Relaxed point defects in HfScN2 (R-3m)

Each is one defect in a periodic cell, named by the atoms that it adds and removes. Nearby atoms may have rearranged, and its site needn't be the most stable one. Unless it was free, the lattice is the bulk crystal's, which may come from another functional.

One N vacancy (Hf15N29Sc15), relaxed in r2SCAN:
59
Lattice="-4.7821 8.2829 0 7.9702 -0.9203 -5.2105 -7.9702 -0.9203 -5.2105" pbc="T T T"
Hf 0.002 -1.837 -10.41
N -1.59 -0.92 -9.141
N -3.189 1.842 -9.149
N -4.783 4.6 -9.139
Sc -0.002 0.067 -7.856
Sc -6.43 5.487 -7.857
Sc -3.129 5.489 -7.858
Sc -3.187 -0.005 -7.815
Sc -4.782 2.772 -7.809
Sc -1.599 2.76 -7.806
Sc 1.597 2.772 -7.809
N -4.78 0.923 -6.492
N -1.593 0.915 -6.493
N 1.597 0.92 -6.487
N 4.779 0.924 -6.488
N -6.377 3.682 -6.492
N -3.19 3.687 -6.491
N -0.002 3.677 -6.483
N 3.192 3.681 -6.491
N -7.967 6.44 -6.487
N -1.596 6.447 -6.491
N 1.599 6.442 -6.483
Hf -4.78 -0.917 -5.216
Hf -1.627 -0.9 -5.176
Hf 1.622 -0.902 -5.179
Hf -6.373 1.839 -5.219
Hf -3.181 1.845 -5.217
Hf -0.003 1.828 -5.218
Hf 3.182 1.84 -5.211
Hf -7.968 4.605 -5.207
Hf -4.779 4.561 -5.177
Hf -1.598 4.607 -5.213
Hf 1.598 4.6 -5.216
Hf -0.002 7.361 -5.216
N -6.379 -0.004 -3.929
N -3.183 -0.001 -3.928
N 0 0.011 -3.923
N 3.183 -0.003 -3.927
N -7.97 2.763 -3.936
N -4.783 2.764 -3.929
N -1.592 2.758 -3.935
N 1.593 2.76 -3.936
N -9.563 5.521 -3.933
N -6.38 5.519 -3.927
N -3.184 5.516 -3.923
N -0.003 5.52 -3.931
Sc -4.781 0.917 -2.611
Sc -1.587 0.917 -2.605
Sc 1.588 0.918 -2.605
Sc -3.186 3.687 -2.603
Sc 0.001 3.676 -2.603
Sc -7.963 6.44 -2.603
Sc -4.784 6.441 -2.614
Sc -1.603 6.442 -2.604
N -0.005 1.841 -1.273
N -1.591 4.597 -1.273
N -3.192 7.365 -1.275
Hf -1.598 2.755 -0.004
Hf -3.194 5.52 -0.004
